Relaxed structures: amorphous SiO2/HfO2 with an oxide layer of 75% Nd and 25% Ti

Each slab has the added oxide between SiO2 below and HfO2 above. Learned potentials melted, quenched and relaxed it. DFT then relaxed only its middle, for up to 12 steps.

A slab (Hf24Nd6O109Si24Ti2), relaxed in r2SCAN:
165
Lattice="10.5 0 0 0 10.5 0 0 0 30" pbc="T T F"
O 2.502 4.258 5.471
O 5.231 5.897 5.693
O 10.445 3.09 5.889
Si 3.899 4.96 6.12
O 7.493 2.953 6.315
O 7.966 6.501 6.35
O 4.702 3.563 6.448
Si 1.437 3.488 6.484
Si 9.06 3.06 6.83
Si 6.396 6.218 6.837
O 0.376 6.528 6.862
O 2.119 2.193 7.148
O 3.147 6.063 7.093
Si 6.14 3.351 7.197
Si 9.309 6.097 7.232
O 9.16 4.525 7.474
O 5.918 7.503 7.693
O 1.319 4.409 7.844
O 6.425 4.864 7.774
Si 1.668 5.991 7.783
O 9.197 1.808 7.863
O 5.834 2.175 8.267
O 5.696 10.062 8.431
O 3.481 0.656 8.513
Si 2.323 1.757 8.7
O 9.209 6.753 8.681
Si 5.029 0.92 8.931
Si 6.169 8.598 8.852
O 7.749 8.847 9.043
O 0.892 1.212 9.222
Si 9.854 1.72 9.345
O 1.892 6.64 9.263
Si 8.879 7.896 9.727
O 2.693 2.915 9.827
O 9.763 3.217 9.904
O 8.967 0.678 10.186
O 10.411 8.308 10.176
O 5.56 8.005 10.254
O 5.279 0.962 10.527
Si 0.882 7.006 10.495
O 10.478 5.7 10.702
Si 10.144 4.195 11.12
O 8.242 7.32 11.113
Si 2.63 3.176 11.492
O 4.397 3.222 11.627
Si 8.779 0.651 11.78
O 0.96 3.584 11.809
Si 5.248 7.505 11.759
O 5.009 5.917 11.912
O 1.678 7.241 11.881
O 8.804 4.252 11.997
Ti 5.709 1.82 12.064
O 2.417 1.709 12.194
O 8.126 9.734 12.215
O 1.734 9.763 12.236
O 7.619 1.632 12.308
O 4.006 8.364 12.31
O 10.228 0.95 12.432
Si 8.046 8.121 12.492
Si 2.453 8.404 12.72
Si 1.302 0.7 12.806
O 6.263 3.677 12.77
O 2.939 4.412 12.757
Si 4.67 4.54 12.775
O 6.446 7.905 12.858
Si 7.784 4.073 13.213
O 5.221 0.838 13.431
O 9.015 7.958 13.719
O 7.597 5.506 13.99
O 2.283 8.289 14.315
O 1.458 0.94 14.386
O 8.483 3.24 14.411
O 4.819 4.88 14.417
Nd 1.627 3.389 14.51
Nd 7.052 0.047 14.646
O 10.432 5.252 14.701
Nd 0.236 7.471 15.048
O 3.631 2.425 15.373
Ti 8.77 4.898 15.443
Nd 6.068 6.826 15.441
Nd 3.46 0.193 15.636
O 9.129 0.834 15.705
O 5.601 9.199 15.746
O 6.38 1.778 16.025
Hf 5.11 3.553 16.11
O 8.402 6.631 16.165
O 7.162 4.136 16.512
O 1.847 4.145 16.608
O 9.606 8.993 16.574
Si 10.217 0.044 16.683
O 9.716 3.725 16.744
O 1.35 10.316 16.814
Hf 8.087 2.308 17.023
O 5.164 5.563 17.054
O 0.269 6.186 17.341
Si 0.524 4.547 17.371
O 9.833 1.035 17.993
Hf 9.181 7.314 17.956
O 3.833 0.438 18.13
O 4.802 3.282 18.078
O 7.236 0.672 18.535
O 7.589 6.154 18.637
O 3.793 8.516 18.637
O 7.574 8.653 18.648
Hf 6.13 4.791 18.716
O 7.609 3.216 18.812
O 0.453 4.111 18.93
O 0.101 9.019 18.877
Hf 2.03 9.778 18.93
Hf 5.477 9.975 18.878
Hf 8.947 10.115 19.337
O 1.626 1.072 19.739
Nd 3.67 2.383 19.872
O 9.489 6.707 19.94
O 2.191 6.241 20.123
O 5.481 6.247 20.076
O 5.421 0.875 20.291
Hf 7.078 2.05 20.335
Hf 0.198 2.43 20.293
Hf 3.745 7.402 20.319
Hf 7.294 7.417 20.316
O 9.02 1.232 20.548
Hf 0.411 5.513 20.535
O 5.653 8.763 20.608
O 5.734 3.579 20.653
O 2.378 8.988 20.742
O 1.832 3.622 20.873
O 9.402 3.923 20.886
O 8.679 8.958 20.89
O 0.332 2.362 22.428
O 3.83 2.362 22.429
O 7.332 2.365 22.428
O 0.333 7.613 22.43
O 3.831 7.613 22.431
O 7.335 7.614 22.431
O 0.338 4.89 22.625
O 3.837 4.889 22.625
O 7.337 4.891 22.622
O 0.336 10.138 22.624
O 3.836 10.138 22.625
O 7.336 10.14 22.622
Hf 2.086 3.774 22.915
Hf 5.587 3.776 22.912
Hf 9.087 3.776 22.912
Hf 2.085 9.025 22.916
Hf 5.586 9.026 22.914
Hf 9.086 9.026 22.915
Hf 0.336 1.111 24.012
Hf 3.837 1.111 24.013
Hf 7.337 1.112 24.011
Hf 0.338 6.361 24.015
Hf 3.838 6.359 24.015
Hf 7.338 6.361 24.014
O 2.083 2.404 24.387
O 5.584 2.405 24.384
O 9.084 2.405 24.384
O 2.089 5.213 24.44
O 5.589 5.214 24.438
O 9.088 5.214 24.438
O 2.083 7.654 24.39
O 5.584 7.655 24.386
O 9.086 7.655 24.388
O 2.087 10.463 24.439
O 5.588 10.464 24.438
O 9.086 10.464 24.438

A slab (Hf24Nd6O109Si24Ti2), relaxed in r2SCAN:
165
Lattice="10.5 0 0 0 10.5 0 0 0 29" pbc="T T F"
O 4.016 4.548 5.171
O 9.2 5.596 5.242
O 1.372 5.433 5.29
O 3.246 7.139 5.35
O 5.059 8.904 5.251
O 6.581 5.103 5.376
O 7.426 7.683 5.416
O 5.934 2.507 5.534
O 7.062 10.428 5.488
O 8.515 2.015 5.637
O 2.529 9.743 5.629
O 0.161 3.307 5.81
Si 5.436 4.038 5.842
Si 2.9 5.617 5.758
Si 7.759 6.128 5.825
O 0.315 0.647 5.94
Si 3.629 8.592 5.922
Si 6.535 8.962 5.917
Si 0.003 4.905 5.963
Si 7.073 1.446 6.068
Si 9.963 1.967 6.34
Si 1.467 10.311 6.713
O 2.956 5.472 7.383
O 7.894 6.068 7.436
O 0.84 8.974 7.432
O 5.168 4.098 7.457
O 10.377 5.223 7.562
O 3.792 8.636 7.558
O 6.391 8.9 7.556
O 7.075 1.338 7.686
O 2.117 0.875 7.787
O 5.305 6.587 7.917
O 9.82 1.981 7.96
Si 4.356 5.309 8.181
O 4.625 1.343 8.266
Si 5.158 8.145 8.299
Si 9.157 5.873 8.415
Si 8.646 1.073 8.631
O 9.167 10.055 8.578
Si 10.308 8.845 8.695
O 9.592 7.415 8.795
Si 3.133 1.21 8.986
Si 6.003 1.573 9.203
O 2.953 2.696 9.596
O 4.104 5.011 9.743
O 8.777 5.041 9.7
O 7.808 1.678 9.829
O 5.36 8.401 9.862
O 5.636 2.931 10.049
O 0.631 8.974 10.07
O 2.725 0.163 10.186
O 5.787 0.414 10.299
Si 4.114 3.52 10.411
Si 6.054 9.426 10.962
Si 1.608 9.859 11.084
O 7.673 9.44 11.186
Si 8.417 5.203 11.281
O 7.099 6.144 11.473
O 0.376 0.287 11.714
O 8.241 3.727 11.882
O 3.877 3.332 11.96
O 9.629 5.929 12.111
Nd 7.253 1.726 12.23
O 2.14 8.934 12.245
Nd 9.34 8.346 12.347
O 5.229 9.506 12.296
Si 6.693 6.529 13.049
Si 0.197 0.88 13.256
O 9.387 1.843 13.282
O 5.134 6.662 13.258
O 7.62 7.776 13.498
O 1.54 1.727 13.567
Hf 3.549 2.392 13.733
O 5.577 1.747 13.822
Nd 9.712 4.16 13.845
Nd 3.93 8.461 13.754
O 7.356 5.251 13.899
O 10.163 10.053 14.138
O 3.585 3.855 14.839
O 1.01 5.135 14.934
O 5.59 9.408 15.081
O 3.548 0.926 15.306
Si 7.696 5.367 15.517
O 9.191 6.006 15.608
Hf 5.74 0.851 15.706
O 8.035 3.82 15.821
O 2.092 9.408 15.942
O 7.836 0.907 15.976
O 6.476 6.198 16.127
Hf 9.259 10.076 16.074
O 4.116 7.471 16.192
Si 2.36 0.465 16.329
O 1.004 1.397 16.439
Ti 0.395 5.748 16.434
O 8.106 8.603 16.351
Hf 6.122 8.19 16.587
Nd 4.414 4.654 16.735
O 5.442 2.434 16.821
Ti 2.489 7.822 16.985
O 0.397 7.603 17.077
O 2.313 5.943 17.353
O 5.863 10.097 17.538
O 0.081 4.372 17.636
Nd 7.489 2.727 17.841
O 2.89 0.667 17.878
O 9.873 9.974 18.002
O 6.309 4.649 18.14
Hf 1.22 2.491 18.244
O 2.87 3.659 18.346
O 2.776 8.355 18.598
O 6.256 7.746 18.675
O 9.704 2.389 18.801
Hf 9.989 7.945 18.917
O 8.631 6.423 19.048
O 7.587 0.916 19.377
Hf 2.482 5.372 19.401
Hf 6.394 9.736 19.404
Hf 9.76 4.778 19.543
O 4.421 5.709 19.634
Hf 6.476 5.868 19.556
O 0.672 6.422 19.583
Hf 2.586 10.104 19.575
Hf 9.58 0.524 19.692
O 1.157 1.137 19.723
O 8.328 9.058 20.027
O 1.067 3.906 20.094
O 7.932 4.104 20.084
O 0.774 9.151 20.089
O 4.499 9.592 20.127
O 2.747 5.18 21.699
O 6.249 5.182 21.698
O 9.747 5.18 21.697
O 2.745 10.433 21.71
O 6.248 10.432 21.708
O 9.745 10.432 21.713
O 2.747 2.652 21.897
O 6.244 2.653 21.898
O 9.745 2.653 21.899
O 2.747 7.907 21.902
O 6.245 7.905 21.902
O 9.746 7.905 21.903
Hf 0.997 3.767 22.18
Hf 4.496 3.766 22.182
Hf 7.995 3.768 22.18
Hf 0.997 9.02 22.195
Hf 4.497 9.018 22.192
Hf 7.996 9.019 22.193
Hf 2.746 1.183 23.292
Hf 6.245 1.181 23.291
Hf 9.745 1.185 23.294
Hf 2.746 6.428 23.285
Hf 6.245 6.428 23.285
Hf 9.745 6.427 23.285
O 0.996 2.329 23.709
O 4.494 2.326 23.713
O 7.994 2.328 23.71
O 0.996 5.132 23.654
O 4.497 5.132 23.655
O 7.998 5.133 23.655
O 0.996 7.573 23.713
O 4.495 7.572 23.714
O 7.994 7.573 23.713
O 0.997 10.387 23.669
O 4.5 10.384 23.666
O 7.994 10.386 23.669

A slab (Hf24Nd6O109Si24Ti2), relaxed in r2SCAN:
165
Lattice="10.5 0 0 0 10.5 0 0 0 30" pbc="T T F"
O 6.726 3.791 5.49
O 4.233 2.712 5.56
O 1.91 1.123 5.949
O 9.252 4.657 5.986
Si 5.255 3.833 6.175
O 4.84 5.424 6.154
O 0.233 6.815 6.303
O 0.331 9.541 6.325
Si 3.357 1.663 6.476
Si 7.985 3.82 6.518
O 4.16 0.255 6.704
O 8.288 2.269 6.837
O 8.543 8.26 6.779
Si 10.364 5.351 6.942
Si 10.164 8.204 6.938
Si 1.011 0.326 7.051
O 1.026 4.237 7.085
O 6.202 9.382 7.178
O 4.175 7.852 7.31
Si 4.406 6.244 7.52
Si 4.647 9.438 7.557
O 10.489 1.35 7.756
O 2.946 2.609 7.757
O 5.408 3.419 7.772
Si 7.622 9.087 7.832
O 7.623 4.59 7.908
O 3.037 5.492 7.91
Si 8.918 1.454 8.075
Si 2.288 4.052 8.086
O 8.337 10.475 8.168
O 1.908 10.267 8.275
O 9.9 5.67 8.474
O 10.433 8.205 8.552
O 5.475 5.844 8.728
Si 6.268 4.406 8.761
O 4.267 9.809 9.098
O 7.386 8.302 9.217
O 8.599 2.178 9.472
Si 10.288 6.881 9.48
Si 2.721 10.017 9.642
O 2.058 4.02 9.688
O 6.572 3.793 10.221
O 1.067 6.4 10.306
O 2.492 8.649 10.493
O 2.381 0.751 10.632
O 6.381 1.228 10.63
Si 7.444 2.401 10.598
O 9.227 7.149 10.632
Si 2.095 5.264 10.709
Si 7.84 7.955 10.722
O 3.472 6.134 10.915
O 6.863 6.859 11.446
Si 3.216 7.65 11.55
O 7.85 9.253 11.647
O 4.743 8.232 11.796
O 8.17 2.611 12.043
O 1.937 4.593 12.146
Si 2.469 1.199 12.215
Nd 5.592 10.491 12.226
O 3.949 1.832 12.365
Si 5.877 7.334 12.632
O 1.276 2.2 12.747
O 0.245 8.683 12.933
Nd 4.496 3.981 13.025
O 2.588 7.522 13.01
O 2.539 10.328 13.072
Si 1.326 3.727 13.384
O 5.335 6.056 13.432
Si 7.618 2.197 13.54
O 7.248 0.607 13.595
O 6.318 3.096 13.843
O 6.441 8.321 13.773
Nd 8.753 9.178 13.811
Ti 1.67 8.937 13.897
O 0.057 4.484 14.002
O 2.611 3.797 14.398
O 8.748 2.296 14.692
O 8.66 6.949 14.779
O 0.325 9.828 15.162
Ti 9.787 5.599 15.36
Nd 6.489 6.393 15.49
O 2.901 9.024 15.624
O 2.011 1.429 15.976
O 8.161 4.707 16.082
O 0.409 6.617 16.25
Si 0.874 0.35 16.272
O 4.867 4.551 16.352
Hf 8.693 2.835 16.553
Nd 2.61 3.432 16.629
O 5.233 8.094 16.645
Si 4.057 9.271 16.674
O 4.736 0.257 16.831
O 0.005 3.948 16.759
O 10.054 1.203 16.853
O 6.779 2.51 17.616
O 1.175 10.063 17.717
O 6.662 6.193 17.936
Hf 5.686 4.401 18.085
Nd 0.271 7.829 18.212
O 3.681 8.987 18.325
Hf 5.616 1.007 18.454
O 4.251 2.741 18.585
O 9.311 5.972 18.572
O 9.217 2.626 18.706
Hf 0.044 4.365 18.719
Hf 5.486 7.696 18.695
O 6.387 9.598 18.718
O 9.266 9.696 18.689
O 1.602 5.56 18.801
Hf 0.049 0.881 18.89
O 1.414 2.749 18.859
O 4.362 5.864 18.88
O 7.001 4.301 19.917
O 7.039 1.026 20.022
O 1.766 7.909 20.01
O 1.757 0.599 20.112
Hf 2.953 2.372 20.13
O 6.981 7.688 20.12
Hf 7.952 9.549 20.12
Hf 2.919 6.143 20.191
Hf 8.199 6.114 20.174
Hf 2.933 9.469 20.157
O 4.324 0.754 20.347
Hf 8.066 2.656 20.36
O 9.489 0.879 20.633
O 9.584 4.32 20.609
O 4.303 7.834 20.564
O 9.431 7.773 20.579
O 3.356 4.239 20.743
O 0.867 2.553 22.172
O 6.117 2.555 22.171
O 0.865 6.043 22.173
O 6.116 6.045 22.173
O 0.863 9.544 22.169
O 6.113 9.549 22.168
O 3.59 2.545 22.372
O 8.838 2.547 22.366
O 3.587 6.043 22.372
O 8.837 6.046 22.369
O 3.585 9.541 22.366
O 8.836 9.547 22.36
Hf 4.699 0.793 22.653
Hf 9.951 0.797 22.651
Hf 4.704 4.295 22.659
Hf 9.954 4.296 22.656
Hf 4.699 7.793 22.655
Hf 9.95 7.796 22.652
Hf 2.115 2.543 23.759
Hf 7.365 2.545 23.756
Hf 2.113 6.04 23.761
Hf 7.365 6.046 23.758
Hf 2.112 9.539 23.756
Hf 7.364 9.545 23.752
O 0.817 0.797 24.125
O 6.068 0.799 24.125
O 0.82 4.295 24.134
O 6.071 4.298 24.135
O 0.816 7.792 24.128
O 6.069 7.8 24.126
O 3.257 0.788 24.179
O 8.509 0.793 24.177
O 3.263 4.291 24.185
O 8.513 4.294 24.179
O 3.258 7.793 24.183
O 8.509 7.799 24.177

A slab (Hf24Nd6O109Si24Ti2), relaxed in r2SCAN:
165
Lattice="10.5 0 0 0 10.5 0 0 0 30" pbc="T T F"
O 2.177 1.953 5.403
O 4.917 3.121 5.665
O 10.025 1.533 5.821
O 7.594 2.522 5.917
O 1.139 9.95 5.923
O 7.888 10.375 6.05
Si 1.027 1.058 6.181
Si 3.613 2.255 6.175
O 4.228 0.771 6.349
O 7.317 7.693 6.447
Si 8.544 1.323 6.465
Si 6.32 3.353 6.502
O 6.665 4.953 6.509
O 0.892 7.412 6.661
O 9.104 5.886 6.782
O 3.289 8.769 6.8
O 0.946 4.78 7.003
Si 1.653 8.799 6.97
Si 7.343 9.203 7.05
Si 7.544 6.204 7.089
Si 0.102 6.146 7.311
Si 4.272 9.977 7.319
O 5.803 9.532 7.441
O 3.107 3.1 7.476
O 1.308 1.248 7.786
O 6.145 2.661 7.98
Si 2.081 4.221 8.011
O 8.712 1.345 8.11
O 8.376 9.32 8.33
O 3.034 5.487 8.366
O 1.35 9.315 8.511
O 3.615 0.023 8.704
O 7.179 6.339 8.668
Si 2.012 0.276 8.898
O 10.498 6.438 8.891
Si 8.544 0.18 9.234
O 1.518 3.652 9.406
O 5.121 4.476 9.413
Si 5.613 2.953 9.513
Si 4.057 5.644 9.607
O 4.934 6.97 9.815
O 7.225 0.2 10.184
O 9.836 0.237 10.193
O 4.322 2.176 10.171
Si 6.553 6.769 10.174
O 1.948 0.954 10.341
O 6.884 2.789 10.434
Si 0.065 6.608 10.551
Si 1.868 4.338 10.835
O 6.953 8.213 10.79
O 3.085 5.405 10.899
Nd 8.484 4.081 11.001
Si 3.075 1.811 11.123
O 1.127 7.65 11.092
O 0.491 5.06 11.18
O 9.098 6.548 11.191
O 6.805 5.641 11.305
Si 7.124 9.671 11.446
Si 9.839 0.312 11.835
O 2.367 3.143 11.785
O 9.629 1.935 12.165
O 8.538 9.886 12.261
O 3.391 1.004 12.445
O 5.985 9.97 12.544
O 0.617 10.308 12.597
Nd 1.759 8.517 13.052
O 8.453 3.808 13.362
Nd 8.289 6.283 13.455
Si 9.732 2.778 13.613
O 0.514 3.699 13.815
O 0.013 7.103 13.925
Si 3.553 1.218 14.029
O 3.874 6.823 14.114
O 5.114 1.686 14.195
O 6.153 5.151 14.323
O 6.591 7.665 14.277
Ti 5.801 10.46 14.308
O 3.668 10.143 14.433
Nd 2.424 4.579 14.561
Si 5.396 6.543 14.618
O 9.77 1.585 14.779
O 7.329 0.918 14.895
O 2.744 2.213 14.959
O 1.257 8.853 15.459
Si 8.763 0.522 15.553
O 8.831 9.397 15.62
Nd 6.494 3.217 15.678
Ti 0.151 7.465 15.707
O 5.646 9.467 15.839
O 8.654 6.686 15.889
O 1.593 6.282 15.986
O 4.301 4.173 16.176
Nd 3.433 8.521 16.213
O 5.309 6.84 16.264
Hf 7.219 8.262 16.322
O 8.795 3.797 16.428
O 1.506 3.8 16.619
O 8.897 1.097 17.067
O 4.995 1.597 17.108
Hf 3.22 2.586 17.198
O 1.531 1.35 17.262
Hf 10.339 2.712 17.259
O 6.668 4.561 17.696
Hf 8.57 5.45 17.693
Hf 4.875 5.43 17.823
O 10.407 6.999 17.775
Hf 1.536 5.464 17.926
O 7.194 7.09 17.93
O 3.263 6.925 17.955
O 7.003 9.664 18.117
O 3.324 9.701 18.242
O 10.295 4.431 18.38
O 3.259 4.315 18.451
O 10.38 9.724 18.556
Hf 5.232 0.466 18.824
Hf 1.604 0.246 18.982
Hf 8.622 0.261 19.009
O 3.373 1.687 19.136
O 10.264 1.811 19.133
O 6.91 1.557 19.233
Hf 10.372 7.867 19.635
O 5.139 6.267 19.741
Hf 3.418 7.922 19.695
Hf 6.901 7.895 19.708
O 1.531 6.244 19.825
O 8.632 6.194 19.764
O 5.168 8.965 19.831
O 1.666 8.841 20.018
O 8.596 8.893 20.059
O 1.612 3.53 20.726
O 8.592 3.535 20.722
O 5.129 3.552 20.682
O 1.574 0.985 20.909
O 5.069 0.989 20.902
O 8.678 0.987 20.951
Hf 6.861 2.539 21.116
Hf 3.374 2.567 21.106
Hf 10.347 2.579 21.142
O 3.347 6.987 21.538
O 6.849 6.987 21.532
O 10.361 6.983 21.536
Hf 1.619 5.45 21.736
Hf 5.119 5.453 21.735
Hf 8.623 5.451 21.734
O 3.368 4.464 22.233
O 6.869 4.467 22.231
O 10.367 4.46 22.242
O 3.352 9.558 22.214
O 6.857 9.559 22.202
O 10.352 9.554 22.217
Hf 1.598 0.156 22.762
Hf 5.099 0.159 22.751
Hf 8.6 0.158 22.763
O 3.357 1.494 22.916
O 6.856 1.494 22.919
O 10.359 1.49 22.934
Hf 3.354 7.89 23.343
Hf 6.855 7.895 23.338
Hf 10.358 7.886 23.344
O 1.609 6.635 23.481
O 5.108 6.639 23.475
O 8.609 6.641 23.472
O 1.604 9.076 24.063
O 5.111 9.081 24.054
O 8.598 9.079 24.063

A slab (Hf24Nd6O109Si24Ti2), relaxed in r2SCAN:
165
Lattice="10.5 0 0 0 10.5 0 0 0 29" pbc="T T F"
O 7.251 0.693 5.214
O 0.292 7.362 5.245
O 4.544 0.043 5.298
O 9.718 9.804 5.33
O 3.735 7.748 5.439
O 1.915 9.595 5.37
O 5.562 2.706 5.688
O 0.119 4.393 5.663
Si 0.486 8.895 5.815
Si 3.477 9.357 5.82
Si 8.717 0.44 5.946
Si 5.759 1.071 5.851
O 9.642 1.796 5.945
O 4.323 5.068 5.945
Si 0.344 5.976 6.142
Si 3.5 6.407 6.402
Si 5.507 4.121 6.56
O 1.92 6.02 6.619
Si 10.071 3.192 6.657
O 6.832 5.11 6.692
O 9.479 6.137 7.071
O 5.866 0.78 7.448
O 8.721 3.647 7.422
O 0.529 8.757 7.449
O 3.595 9.379 7.449
O 8.28 10.356 7.418
Si 8.234 5.179 7.559
O 4.152 6.838 7.828
O 6.113 8.684 7.834
O 0.654 3.058 7.873
O 5.189 3.599 8.068
Si 6.819 10.139 8.101
Si 4.563 8.34 8.253
O 0.574 0.648 8.445
Si 0.458 9.596 8.821
O 7.916 5.884 8.947
Si 1.105 2.042 8.995
O 2.705 2.016 9.036
Si 5.431 3.352 9.635
O 1.764 9.249 9.738
O 6.935 10.37 9.743
O 4.241 8.427 9.822
O 9.7 9.233 9.798
O 5.111 1.748 10.049
O 6.891 3.848 10.043
Si 3.565 2.191 10.391
Si 7.846 5.151 10.37
O 0.545 2.351 10.507
O 4.051 3.783 10.486
Si 2.782 8.275 10.556
O 2.125 6.832 10.705
O 9.275 4.819 10.987
O 7.099 6.26 11.319
Si 6.834 0.065 11.362
Si 9.702 9.401 11.418
O 2.714 1.469 11.559
O 0.301 0.047 11.807
Si 1.063 1.505 11.816
Nd 0.435 6.022 11.882
O 8.187 9.78 11.947
O 7.069 1.556 12.024
O 3.106 8.847 12.05
O 5.543 9.912 12.109
O 9.955 8.059 12.278
O 6.489 4.123 12.516
Si 6.785 5.683 12.79
Si 4.242 9.441 13.005
Si 6.826 2.702 13.132
O 0.866 2.044 13.302
O 5.412 6.267 13.343
O 8.03 5.975 13.826
O 3.62 0.137 13.937
O 5.466 2.298 14.004
O 8.092 3.015 14.121
O 0.733 5.688 14.222
O 4.745 8.497 14.264
O 1.528 8.543 14.438
Nd 8.574 8.459 14.384
Nd 1.507 0.509 14.835
O 7.149 10.125 14.98
O 9.943 10.171 15.016
Hf 5.043 6.627 15.201
Ti 1.357 7.084 15.262
Si 5.081 2.981 15.445
Nd 9.292 4.815 15.397
Nd 8.544 1.298 15.51
O 5.042 4.565 15.509
Nd 5.133 10.375 15.689
O 6.734 7.395 15.933
O 3.177 6.958 16.012
O 10.087 7.252 15.976
O 3.723 2.203 16.078
O 10.387 2.732 16.202
O 6.302 2.268 16.306
O 1.673 0.897 17.634
O 8.15 3.754 17.614
O 4.895 8.767 17.611
O 1.556 8.673 17.703
O 8.527 8.857 17.71
O 1.377 6.162 17.768
O 5.091 6.262 17.811
O 8.526 6.3 17.811
O 4.986 0.867 17.924
O 8.581 1.194 17.93
Hf 6.84 7.582 17.936
Ti 3.38 2.039 17.99
Hf 3.241 7.439 18.005
Hf 10.208 7.602 18.019
Hf 0.102 2.274 18.085
Hf 6.736 2.388 18.29
O 4.69 3.335 18.434
O 2.004 3.304 18.457
O 10.196 3.801 19.349
Hf 8.467 4.92 19.271
Hf 1.559 10.069 19.288
Hf 8.535 10.17 19.303
Hf 1.37 5.002 19.356
Hf 5.159 5.034 19.379
Hf 4.983 10.011 19.372
O 6.754 9.011 19.46
O 10.281 9.028 19.525
O 3.262 8.87 19.594
O 3.24 1.013 19.744
O 6.793 3.797 19.748
O 3.259 6.011 19.698
O 6.785 1 19.824
O 10.405 1 19.763
O 6.795 6.319 19.755
O 10.242 6.306 19.786
O 1.53 5.107 21.458
O 5.029 5.105 21.456
O 8.526 5.107 21.459
O 1.531 10.357 21.455
O 5.028 10.354 21.457
O 8.526 10.357 21.454
O 8.528 2.383 21.65
O 1.528 7.632 21.649
O 1.53 2.384 21.651
O 5.028 2.381 21.651
O 5.028 7.629 21.651
O 8.527 7.631 21.65
Hf 3.278 1.266 21.942
Hf 6.778 1.266 21.941
Hf 10.278 1.269 21.938
Hf 3.277 6.516 21.939
Hf 6.777 6.516 21.942
Hf 10.277 6.517 21.942
Hf 1.53 3.852 23.042
Hf 5.029 3.851 23.04
Hf 8.528 3.852 23.041
Hf 1.529 9.102 23.038
Hf 5.029 9.1 23.04
Hf 8.528 9.102 23.038
O 3.279 5.143 23.413
O 6.776 5.143 23.414
O 10.278 5.145 23.415
O 3.277 10.393 23.414
O 6.779 10.393 23.413
O 10.277 10.395 23.407
O 3.278 2.702 23.468
O 6.779 2.702 23.467
O 10.278 2.704 23.466
O 3.277 7.952 23.464
O 6.778 7.952 23.467
O 10.278 7.955 23.466
